Relaxed structures from a DFT study of the reaction H* + H* → H2(g) (recombinative desorption) at the two atoms of one dimer (Ge-H and Sn-H) on otherwise clean Ge(001)-2×1

They can include metastable forms and reference structures, such as a clean host or a free molecule. Learned potentials proposed many of the starting structures, and made any amorphous part.

A slab (Ge111H34Sn), relaxed in r2SCAN+rVV10 with the first 64 atoms held:
146
Lattice="16.001 0 0 0 16.001 0 0 0 25" pbc="T T F"
H 2 0.829 6
H 6 0.829 6
H 10.001 0.829 6
H 14.001 0.829 6
H 2 3.171 6
H 6 3.171 6
H 10.001 3.171 6
H 14.001 3.171 6
H 2 4.829 6
H 6 4.829 6
H 10.001 4.829 6
H 14.001 4.829 6
H 2 7.171 6
H 6 7.171 6
H 10.001 7.171 6
H 14.001 7.171 6
H 2 8.83 6
H 6 8.83 6
H 10.001 8.83 6
H 14.001 8.83 6
H 2 11.172 6
H 6 11.172 6
H 10.001 11.172 6
H 14.001 11.172 6
H 2 12.83 6
H 6 12.83 6
H 10.001 12.83 6
H 14.001 12.83 6
H 2 15.172 6
H 6 15.172 6
H 10.001 15.172 6
H 14.001 15.172 6
Ge 2 2 7
Ge 6 2 7
Ge 10.001 2 7
Ge 14.001 2 7
Ge 2 6 7
Ge 6 6 7
Ge 10.001 6 7
Ge 14.001 6 7
Ge 2 10.001 7
Ge 6 10.001 7
Ge 10.001 10.001 7
Ge 14.001 10.001 7
Ge 2 14.001 7
Ge 6 14.001 7
Ge 10.001 14.001 7
Ge 14.001 14.001 7
Ge 0 2 8.414
Ge 4 2 8.414
Ge 8.001 2 8.414
Ge 12.001 2 8.414
Ge 0 6 8.414
Ge 4 6 8.414
Ge 8.001 6 8.414
Ge 12.001 6 8.414
Ge 0 10.001 8.414
Ge 4 10.001 8.414
Ge 8.001 10.001 8.414
Ge 12.001 10.001 8.414
Ge 0 14.001 8.414
Ge 4 14.001 8.414
Ge 8.001 14.001 8.414
Ge 12.001 14.001 8.414
Ge 4.013 0 9.826
Ge 7.937 0 9.823
Ge 12.011 0 9.826
Ge 15.938 0 9.822
Ge 4.057 3.998 9.82
Ge 7.987 3.998 9.82
Ge 12.056 4 9.826
Ge 15.986 3.999 9.822
Ge 4.014 8 9.825
Ge 7.958 8.001 9.829
Ge 12.021 8 9.825
Ge 15.934 8.001 9.829
Ge 4.057 12.002 9.82
Ge 7.987 12.003 9.821
Ge 12.056 12.001 9.826
Ge 15.986 12.003 9.822
Ge 1.967 0.001 11.144
Ge 9.964 0 11.149
Ge 2.029 4.001 11.143
Ge 10.022 4.012 11.149
Ge 1.969 8 11.145
Ge 2.029 12.002 11.143
Ge 9.989 8.001 11.162
Ge 10.022 11.991 11.151
Ge 5.972 -0.001 11.33
Ge 13.973 0 11.326
Ge 6.026 3.99 11.316
Ge 14.031 3.999 11.324
Ge 5.983 8 11.32
Ge 13.968 8 11.346
Ge 6.026 12.009 11.316
Ge 14.031 12.001 11.324
Ge 1.999 2.002 12.531
Ge 10.003 2.006 12.53
Ge 2.001 6 12.535
Ge 10.047 5.997 12.541
Ge 2.002 10.003 12.531
Ge 10.046 10.005 12.541
Ge 2 14.002 12.534
Ge 10.002 13.997 12.534
Ge 5.999 2 12.791
Ge 14.004 1.998 12.785
Ge 5.986 5.991 12.768
Ge 13.995 5.983 12.796
Ge 5.984 10.009 12.768
Ge 13.995 10.017 12.798
Ge 5.999 13.999 12.79
Ge 14.004 14.002 12.784
Ge 0.088 1.87 14.128
Ge 8.088 1.859 14.128
Ge 3.911 2.128 14.126
Ge 11.917 2.11 14.121
Ge 11.913 5.826 14.127
Ge 3.914 5.867 14.13
Ge 8.087 6.022 14.074
Ge 0.085 6.124 14.124
Ge 0.087 9.873 14.123
Ge 8.087 9.976 14.074
Ge 3.911 10.132 14.128
Ge 11.911 10.175 14.126
Ge 3.913 13.871 14.128
Ge 11.92 13.891 14.124
Ge 0.087 14.128 14.128
Ge 8.087 14.139 14.13
Ge 3.013 -0.001 14.914
Ge 11.009 -0.001 14.9
Ge 9.044 3.946 14.941
Ge 0.99 3.999 14.915
Ge 3.014 7.998 14.912
Ge 0.988 11.999 14.916
Ge 9.043 12.052 14.942
Ge 8.7 7.999 15.389
Sn 11.37 8 15.49
Ge 0.623 -0.001 15.74
Ge 8.623 -0.001 15.743
Ge 3.381 3.996 15.744
Ge 11.431 3.963 15.742
Ge 0.623 7.999 15.735
Ge 3.38 12.002 15.744
Ge 11.43 12.036 15.742
H 7.96 7.999 16.737
H 11.872 8.002 17.137

A slab (Ge111H34Sn), relaxed in r2SCAN+rVV10 with the first 64 atoms held:
146
Lattice="16.001 0 0 0 16.001 0 0 0 25" pbc="T T F"
H 2 0.829 6
H 6 0.829 6
H 10.001 0.829 6
H 14.001 0.829 6
H 2 3.171 6
H 6 3.171 6
H 10.001 3.171 6
H 14.001 3.171 6
H 2 4.829 6
H 6 4.829 6
H 10.001 4.829 6
H 14.001 4.829 6
H 2 7.171 6
H 6 7.171 6
H 10.001 7.171 6
H 14.001 7.171 6
H 2 8.83 6
H 6 8.83 6
H 10.001 8.83 6
H 14.001 8.83 6
H 2 11.172 6
H 6 11.172 6
H 10.001 11.172 6
H 14.001 11.172 6
H 2 12.83 6
H 6 12.83 6
H 10.001 12.83 6
H 14.001 12.83 6
H 2 15.172 6
H 6 15.172 6
H 10.001 15.172 6
H 14.001 15.172 6
Ge 2 2 7
Ge 6 2 7
Ge 10.001 2 7
Ge 14.001 2 7
Ge 2 6 7
Ge 6 6 7
Ge 10.001 6 7
Ge 14.001 6 7
Ge 2 10.001 7
Ge 6 10.001 7
Ge 10.001 10.001 7
Ge 14.001 10.001 7
Ge 2 14.001 7
Ge 6 14.001 7
Ge 10.001 14.001 7
Ge 14.001 14.001 7
Ge 0 2 8.414
Ge 4 2 8.414
Ge 8.001 2 8.414
Ge 12.001 2 8.414
Ge 0 6 8.414
Ge 4 6 8.414
Ge 8.001 6 8.414
Ge 12.001 6 8.414
Ge 0 10.001 8.414
Ge 4 10.001 8.414
Ge 8.001 10.001 8.414
Ge 12.001 10.001 8.414
Ge 0 14.001 8.414
Ge 4 14.001 8.414
Ge 8.001 14.001 8.414
Ge 12.001 14.001 8.414
Ge 4.064 0 9.823
Ge 7.991 0 9.828
Ge 12.066 0.001 9.824
Ge 15.989 0 9.825
Ge 4.015 4.001 9.822
Ge 7.942 3.999 9.827
Ge 12.008 3.999 9.824
Ge 15.944 3.997 9.818
Ge 4.064 8.001 9.826
Ge 7.982 8 9.824
Ge 12.048 8 9.823
Ge 15.986 8.002 9.829
Ge 4.017 12.001 9.823
Ge 7.944 12.001 9.826
Ge 12.011 12.003 9.822
Ge 15.944 12.004 9.819
Ge 2.034 0.002 11.146
Ge 1.97 4.002 11.142
Ge 2.033 8.002 11.144
Ge 1.97 12.003 11.141
Ge 9.971 4.01 11.157
Ge 10.021 7.999 11.15
Ge 9.974 11.979 11.153
Ge 10.039 15.997 11.152
Ge 6.031 0.001 11.33
Ge 14.032 0.001 11.33
Ge 5.97 4.003 11.327
Ge 13.975 3.988 11.313
Ge 6.028 8.001 11.335
Ge 14.016 8.003 11.324
Ge 5.972 12 11.326
Ge 13.974 12.015 11.314
Ge 1.999 2.004 12.53
Ge 9.994 2.001 12.543
Ge 2 6 12.532
Ge 9.958 6.007 12.535
Ge 1.999 10.004 12.532
Ge 9.96 9.988 12.539
Ge 1.999 14.001 12.533
Ge 9.994 13.987 12.533
Ge 5.992 2.002 12.787
Ge 14.002 2 12.79
Ge 6.008 5.992 12.794
Ge 14.021 5.986 12.763
Ge 6.01 10.01 12.791
Ge 14.019 10.018 12.764
Ge 5.997 14 12.786
Ge 14.002 14.004 12.793
Ge 11.919 1.834 14.136
Ge 3.908 1.873 14.128
Ge 0.088 2.127 14.125
Ge 8.072 2.129 14.138
Ge 0.088 5.864 14.127
Ge 8.095 5.906 14.124
Ge 11.921 5.962 14.06
Ge 3.916 6.129 14.123
Ge 3.919 9.873 14.117
Ge 11.919 10.044 14.066
Ge 0.086 10.133 14.128
Ge 8.094 10.096 14.125
Ge 0.087 13.868 14.132
Ge 8.081 13.877 14.124
Ge 3.913 14.131 14.127
Ge 11.916 14.173 14.132
Ge 8.979 0.005 14.919
Ge 10.951 3.91 14.915
Ge 3.012 4.005 14.917
Ge 0.985 8 14.906
Ge 3.016 11.998 14.91
Ge 10.949 12.097 14.916
Ge 0.988 15.997 14.915
Ge 8.51 8 15.339
Sn 11.166 8.001 15.54
Ge 3.376 0 15.742
Ge 0.618 3.995 15.743
Ge 8.574 4.016 15.737
Ge 3.373 8.003 15.728
Ge 0.624 11.999 15.749
Ge 8.572 11.993 15.732
Ge 11.368 0.002 15.754
H 7.903 8 16.754
H 11.873 7.999 17.109
